Relaxed structures from a DFT study of these cases:
- an inhibitor layer of methoxytrimethylsilane (bound by SiMe3(OMe) → SiC4H11O* + ½ H2) on bare Mo(110)
- a full inhibitor layer of methoxytrimethylsilane (bound by SiMe3(OMe) → SiC4H11O* + ½ H2) on bare Mo(110)

They can include metastable forms and reference structures, such as a clean host or a free molecule. Learned potentials proposed many of the starting structures, and made any amorphous part.

A slab (C12H33Mo88O3Si3), relaxed in r2SCAN+rVV10 with the first 44 atoms held:
139
Lattice="12.9631 0 0 -6.1003 11.8623 0 0 0 25" pbc="T T F"
Mo 6.482 0 6
Mo 9.15 0.539 6
Mo 11.819 1.078 6
Mo 1.525 1.618 6
Mo 4.194 2.157 6
Mo 6.863 2.696 6
Mo 9.532 3.235 6
Mo -0.762 3.774 6
Mo 1.906 4.314 6
Mo 4.575 4.853 6
Mo 7.244 5.392 6
Mo -3.05 5.931 6
Mo -0.381 6.47 6
Mo 2.288 7.01 6
Mo 4.957 7.549 6
Mo 7.625 8.088 6
Mo -2.669 8.627 6
Mo 0 9.166 6
Mo 2.669 9.706 6
Mo 5.338 10.245 6
Mo -4.957 10.784 6
Mo -2.288 11.323 6
Mo 0 0 8.223
Mo 2.669 0.539 8.223
Mo 5.338 1.078 8.223
Mo 8.007 1.618 8.223
Mo 10.676 2.157 8.223
Mo 0.381 2.696 8.223
Mo 3.05 3.235 8.223
Mo 5.719 3.774 8.223
Mo 8.388 4.314 8.223
Mo -1.906 4.853 8.223
Mo 0.763 5.392 8.223
Mo 3.431 5.931 8.223
Mo 6.1 6.47 8.223
Mo 8.769 7.01 8.223
Mo -1.525 7.549 8.223
Mo 1.144 8.088 8.223
Mo 3.813 8.627 8.223
Mo 6.482 9.166 8.223
Mo -3.813 9.706 8.223
Mo -1.144 10.245 8.223
Mo 1.525 10.784 8.223
Mo 4.194 11.323 8.223
Mo 7.252 5.383 10.436
Mo -0.381 6.461 10.446
Mo 9.15 0.538 10.457
Mo 11.823 1.08 10.469
Mo 1.525 1.613 10.475
Mo 4.188 2.155 10.454
Mo 6.86 2.701 10.455
Mo 9.526 3.228 10.46
Mo -0.767 3.781 10.458
Mo 1.906 4.318 10.457
Mo 4.587 4.867 10.461
Mo -3.042 5.931 10.464
Mo 2.288 7.019 10.471
Mo 4.955 7.544 10.475
Mo 7.62 8.083 10.464
Mo -2.665 8.631 10.471
Mo -0.007 9.156 10.47
Mo 2.669 9.716 10.45
Mo 5.342 10.247 10.458
Mo -4.949 10.792 10.458
Mo -2.286 11.319 10.462
Mo 0.381 11.86 10.458
Mo 5.332 1.077 12.589
Mo 8 1.603 12.592
Mo 10.637 2.147 12.592
Mo 0.402 2.71 12.628
Mo 3.095 3.307 12.586
Mo 5.724 3.78 12.58
Mo 8.385 4.295 12.597
Mo -1.918 4.836 12.581
Mo 0.772 5.38 12.585
Mo 3.394 5.967 12.64
Mo 8.725 6.966 12.565
Mo 1.12 8.098 12.567
Mo 3.848 8.643 12.636
Mo 6.536 9.22 12.58
Mo -3.795 9.679 12.631
Mo -1.165 10.267 12.625
Mo 1.518 10.772 12.592
Mo 4.205 11.32 12.593
Mo -0.014 0.027 12.651
Mo 2.698 0.597 12.66
Mo 6.133 6.481 12.69
Mo -1.539 7.511 12.672
C 0.74 1.16 14.455
C 4.148 7.097 14.461
C -2.227 9.429 14.453
O 2.164 0.938 14.782
H 0.494 2.21 14.766
O 5.559 6.796 14.774
O -1.88 8.031 14.785
H 3.939 8.139 14.814
H -3.283 9.573 14.803
H 0.128 0.524 15.116
H 3.515 6.449 15.089
H -1.623 10.1 15.085
H 1.225 7.6 15.432
H -0.636 5.272 15.604
H 8.578 6.882 15.634
H 5.028 1.925 15.651
H 4.927 0.187 15.895
H 7.902 5.279 15.925
H 6.844 9.376 15.911
H 2.555 3.737 15.953
H 0.775 9.224 15.971
H -2.276 5.426 16.238
Si -1.108 7.609 16.235
C 0.668 8.159 16.196
C 4.588 1.149 16.286
Si 2.742 1.304 16.33
C 7.912 6.31 16.289
Si 6.205 7.032 16.318
C -1.246 5.765 16.369
H 5.236 9.305 16.632
C 2.242 3.049 16.746
C 6.234 8.86 16.661
H 1.164 3.163 16.88
H 5.015 5.061 17.189
H 1.146 7.967 17.162
H -3.929 10.912 17.168
H 4.999 1.267 17.294
H -0.895 5.429 17.35
H 8.341 6.314 17.296
C 1.957 0.073 17.488
H 0.871 0.189 17.526
C 5.099 6.107 17.497
H 4.092 6.528 17.536
H -3.112 8.357 17.494
C -2.032 8.495 17.592
H 6.662 9.064 17.647
H -1.827 9.568 17.593
H 2.727 3.364 17.675
H 2.338 0.191 18.506
H 5.508 6.125 18.511
H -1.733 8.104 18.568
